Relaxed structures from a DFT study of GaAs (F-43m); in shear on (111) along [11-2]

They can include metastable forms, forms that only their symmetry keeps from distorting, and reference structures, such as a clean host or a free molecule. Many lattices were held, and may come from another functional.

The crystal (GaAs), relaxed in r2SCAN with its shear strain held at 1.4% and its other strains free:
{"group": "Cm", "cell": {"a": 6.913, "b": 4.016, "c": 4.034, "beta": 125.53}, "sites": [["As", "2a", 0.2503, 0.5, 0.2505], ["Ga", "2a", 0.4997, 0.5, 0.9995]]}

The crystal (GaAs), relaxed in r2SCAN with its shear strain held at 3.5% and its other strains free:
{"group": "Cm", "cell": {"a": 6.868, "b": 4.028, "c": 4.07, "beta": 125.97}, "sites": [["As", "2a", 0.2507, 0.5, 0.2513], ["Ga", "2a", 0.4993, 0.5, 0.9987]]}

The crystal (GaAs), relaxed in r2SCAN with its shear strain held at 7% and its other strains free:
{"group": "Cm", "cell": {"a": 6.803, "b": 4.046, "c": 4.133, "beta": 126.81}, "sites": [["As", "2a", 0.2515, 0.5, 0.2524], ["Ga", "2a", 0.4985, 0.5, 0.9976]]}

The crystal (GaAs), relaxed in r2SCAN with its shear strain held at 10.5% and its other strains free:
{"group": "Cm", "cell": {"a": 6.745, "b": 4.066, "c": 4.196, "beta": 127.74}, "sites": [["As", "2a", 0.2523, 0.5, 0.2533], ["Ga", "2a", 0.4977, 0.5, 0.9967]]}

The crystal (GaAs), relaxed in r2SCAN with its shear strain held at 14% and its other strains free:
{"group": "Cm", "cell": {"a": 6.696, "b": 4.087, "c": 4.26, "beta": 128.78}, "sites": [["As", "2a", 0.2531, 0.5, 0.2541], ["Ga", "2a", 0.4969, 0.5, 0.9959]]}

The crystal (GaAs), relaxed in r2SCAN with its shear strain held at 17.5% and its other strains free:
{"group": "Cm", "cell": {"a": 6.654, "b": 4.106, "c": 4.324, "beta": 129.86}, "sites": [["As", "2a", 0.2542, 0.5, 0.2549], ["Ga", "2a", 0.4958, 0.5, 0.9951]]}

The crystal (GaAs), relaxed in r2SCAN with its shear strain held at 21% and its other strains free:
{"group": "Cm", "cell": {"a": 6.614, "b": 4.126, "c": 4.388, "beta": 130.96}, "sites": [["As", "2a", 0.2553, 0.5, 0.2559], ["Ga", "2a", 0.4947, 0.5, 0.9941]]}

The crystal (GaAs), relaxed in r2SCAN with its shear strain held at 24.5% and its other strains free:
{"group": "Cm", "cell": {"a": 6.578, "b": 4.148, "c": 4.45, "beta": 132.09}, "sites": [["As", "2a", 0.2563, 0.5, 0.2568], ["Ga", "2a", 0.4937, 0.5, 0.9932]]}

The crystal (GaAs), relaxed in r2SCAN with its shear strain held at 28% and its other strains free:
{"group": "Cm", "cell": {"a": 6.55, "b": 4.166, "c": 4.513, "beta": 133.26}, "sites": [["As", "2a", 0.2579, 0.5, 0.2582], ["Ga", "2a", 0.4921, 0.5, 0.9918]]}

The crystal (GaAs), relaxed in r2SCAN with its shear strain held at 31.5% and its other strains free:
{"group": "Cm", "cell": {"a": 6.522, "b": 4.181, "c": 4.575, "beta": 134.44}, "sites": [["As", "2a", 0.2599, 0.5, 0.26], ["Ga", "2a", 0.4901, 0.5, 0.99]]}

The crystal (GaAs), relaxed in r2SCAN with its shear strain held at 38.5% and its other strains free:
{"group": "Cm", "cell": {"a": 6.441, "b": 4.209, "c": 4.436, "beta": 133.14}, "sites": [["As", "2a", 0.4995, 0, 0.7347], ["Ga", "2a", 0.0005, 0, 0.0153]]}

The crystal (GaAs), relaxed in r2SCAN with its shear strain held at 42% and its other strains free:
{"group": "Cm", "cell": {"a": 6.399, "b": 4.214, "c": 4.331, "beta": 131.88}, "sites": [["As", "2a", 0.4991, 0, 0.731], ["Ga", "2a", 0.0009, 0, 0.019]]}

The crystal (GaAs), relaxed in r2SCAN with its shear strain held at 45.5% and its other strains free:
{"group": "Cm", "cell": {"a": 6.358, "b": 4.223, "c": 4.224, "beta": 130.61}, "sites": [["As", "2a", 0.4986, 0, 0.7271], ["Ga", "2a", 0.0014, 0, 0.0229]]}

The crystal (GaAs), relaxed in r2SCAN with its shear strain held at 35% and its other strains free:
{"group": "Cm", "cell": {"a": 6.485, "b": 4.198, "c": 4.545, "beta": 134.36}, "sites": [["As", "2a", 0.4999, 0, 0.7378], ["Ga", "2a", 0.0001, 0, 0.0122]]}

The crystal (GaAs), relaxed in PBEsol with its shear strain held at 1.4% and its other strains free:
{"group": "Cm", "cell": {"a": 6.903, "b": 4.011, "c": 4.028, "beta": 125.54}, "sites": [["As", "2a", 0.2503, 0.5, 0.2506], ["Ga", "2a", 0.4997, 0.5, 0.9994]]}

The crystal (GaAs), relaxed in PBEsol with its shear strain held at 3.5% and its other strains free:
{"group": "Cm", "cell": {"a": 6.859, "b": 4.022, "c": 4.064, "beta": 125.98}, "sites": [["As", "2a", 0.2507, 0.5, 0.2513], ["Ga", "2a", 0.4993, 0.5, 0.9987]]}

The crystal (GaAs), relaxed in PBEsol with its shear strain held at 7% and its other strains free:
{"group": "Cm", "cell": {"a": 6.793, "b": 4.041, "c": 4.126, "beta": 126.82}, "sites": [["As", "2a", 0.2515, 0.5, 0.2524], ["Ga", "2a", 0.4985, 0.5, 0.9976]]}

The crystal (GaAs), relaxed in PBEsol with its shear strain held at 10.5% and its other strains free:
{"group": "Cm", "cell": {"a": 6.735, "b": 4.062, "c": 4.189, "beta": 127.77}, "sites": [["As", "2a", 0.2524, 0.5, 0.2534], ["Ga", "2a", 0.4976, 0.5, 0.9966]]}

The crystal (GaAs), relaxed in PBEsol with its shear strain held at 14% and its other strains free:
{"group": "Cm", "cell": {"a": 6.683, "b": 4.083, "c": 4.252, "beta": 128.78}, "sites": [["As", "2a", 0.2533, 0.5, 0.2544], ["Ga", "2a", 0.4967, 0.5, 0.9956]]}

The crystal (GaAs), relaxed in PBEsol with its shear strain held at 17.5% and its other strains free:
{"group": "Cm", "cell": {"a": 6.638, "b": 4.104, "c": 4.314, "beta": 129.87}, "sites": [["As", "2a", 0.2543, 0.5, 0.2552], ["Ga", "2a", 0.4957, 0.5, 0.9948]]}

The crystal (GaAs), relaxed in PBEsol with its shear strain held at 21% and its other strains free:
{"group": "Cm", "cell": {"a": 6.596, "b": 4.124, "c": 4.376, "beta": 130.97}, "sites": [["As", "2a", 0.2556, 0.5, 0.2564], ["Ga", "2a", 0.4944, 0.5, 0.9936]]}

The crystal (GaAs), relaxed in PBEsol with its shear strain held at 24.5% and its other strains free:
{"group": "Cm", "cell": {"a": 6.557, "b": 4.144, "c": 4.437, "beta": 132.11}, "sites": [["As", "2a", 0.2571, 0.5, 0.2578], ["Ga", "2a", 0.4929, 0.5, 0.9922]]}

The crystal (GaAs), relaxed in PBEsol with its shear strain held at 31.5% and its other strains free:
{"group": "Cm", "cell": {"a": 6.492, "b": 4.179, "c": 4.556, "beta": 134.47}, "sites": [["As", "2a", 0.2612, 0.5, 0.2614], ["Ga", "2a", 0.4888, 0.5, 0.9886]]}

The crystal (GaAs), relaxed in PBEsol with its shear strain held at 35% and its other strains free:
{"group": "Cm", "cell": {"a": 6.453, "b": 4.192, "c": 4.519, "beta": 134.33}, "sites": [["As", "2a", 0.4998, 0, 0.736], ["Ga", "2a", 0.0002, 0, 0.014]]}

The crystal (GaAs), relaxed in PBEsol with its shear strain held at 28% and its other strains free:
{"group": "Cm", "cell": {"a": 6.524, "b": 4.162, "c": 4.497, "beta": 133.3}, "sites": [["As", "2a", 0.2591, 0.5, 0.2594], ["Ga", "2a", 0.4909, 0.5, 0.9906]]}

The crystal (GaAs), relaxed in RPBE with its shear strain held at 1.4% and its other strains free:
{"group": "Cm", "cell": {"a": 7.078, "b": 4.112, "c": 4.13, "beta": 125.53}, "sites": [["As", "2a", 0.2503, 0.5, 0.2505], ["Ga", "2a", 0.4997, 0.5, 0.9995]]}

The crystal (GaAs), relaxed in RPBE with its shear strain held at 3.5% and its other strains free:
{"group": "Cm", "cell": {"a": 7.034, "b": 4.122, "c": 4.168, "beta": 125.96}, "sites": [["As", "2a", 0.2507, 0.5, 0.2512], ["Ga", "2a", 0.4993, 0.5, 0.9988]]}

The crystal (GaAs), relaxed in RPBE with its shear strain held at 7% and its other strains free:
{"group": "Cm", "cell": {"a": 6.967, "b": 4.141, "c": 4.233, "beta": 126.79}, "sites": [["As", "2a", 0.2514, 0.5, 0.2522], ["Ga", "2a", 0.4986, 0.5, 0.9978]]}

The crystal (GaAs), relaxed in RPBE with its shear strain held at 10.5% and its other strains free:
{"group": "Cm", "cell": {"a": 6.909, "b": 4.161, "c": 4.298, "beta": 127.73}, "sites": [["As", "2a", 0.2521, 0.5, 0.253], ["Ga", "2a", 0.4979, 0.5, 0.997]]}

The crystal (GaAs), relaxed in RPBE with its shear strain held at 14% and its other strains free:
{"group": "Cm", "cell": {"a": 6.86, "b": 4.18, "c": 4.365, "beta": 128.75}, "sites": [["As", "2a", 0.253, 0.5, 0.2539], ["Ga", "2a", 0.497, 0.5, 0.9961]]}

The crystal (GaAs), relaxed in RPBE with its shear strain held at 17.5% and its other strains free:
{"group": "Cm", "cell": {"a": 6.816, "b": 4.2, "c": 4.431, "beta": 129.8}, "sites": [["As", "2a", 0.254, 0.5, 0.2547], ["Ga", "2a", 0.496, 0.5, 0.9953]]}

The crystal (GaAs), relaxed in RPBE with its shear strain held at 21% and its other strains free:
{"group": "Cm", "cell": {"a": 6.78, "b": 4.219, "c": 4.498, "beta": 130.92}, "sites": [["As", "2a", 0.255, 0.5, 0.2556], ["Ga", "2a", 0.495, 0.5, 0.9944]]}

The crystal (GaAs), relaxed in RPBE with its shear strain held at 24.5% and its other strains free:
{"group": "Cm", "cell": {"a": 6.748, "b": 4.239, "c": 4.565, "beta": 132.06}, "sites": [["As", "2a", 0.2563, 0.5, 0.2568], ["Ga", "2a", 0.4937, 0.5, 0.9932]]}

The crystal (GaAs), relaxed in RPBE with its shear strain held at 28% and its other strains free:
{"group": "Cm", "cell": {"a": 6.72, "b": 4.256, "c": 4.63, "beta": 133.22}, "sites": [["As", "2a", 0.2579, 0.5, 0.2582], ["Ga", "2a", 0.4921, 0.5, 0.9918]]}

The crystal (GaAs), relaxed in RPBE with its shear strain held at 35% and its other strains free:
{"group": "Cm", "cell": {"a": 6.657, "b": 4.286, "c": 4.668, "beta": 134.38}, "sites": [["As", "2a", 0.4999, 0, 0.7377], ["Ga", "2a", 0.0001, 0, 0.0123]]}

The crystal (GaAs), relaxed in RPBE with its shear strain held at 38.5% and its other strains free:
{"group": "Cm", "cell": {"a": 6.609, "b": 4.295, "c": 4.556, "beta": 133.15}, "sites": [["As", "2a", 0.4994, 0, 0.7344], ["Ga", "2a", 0.0006, 0, 0.0156]]}

The crystal (GaAs), relaxed in RPBE with its shear strain held at 31.5% and its other strains free:
{"group": "Cm", "cell": {"a": 6.695, "b": 4.271, "c": 4.695, "beta": 134.4}, "sites": [["As", "2a", 0.2599, 0.5, 0.2599], ["Ga", "2a", 0.4901, 0.5, 0.9901]]}

The crystal (GaAs), relaxed in RPBE with its shear strain held at 42% and its other strains free:
{"group": "Cm", "cell": {"a": 6.565, "b": 4.298, "c": 4.447, "beta": 131.89}, "sites": [["As", "2a", 0.499, 0, 0.7305], ["Ga", "2a", 0.001, 0, 0.0195]]}
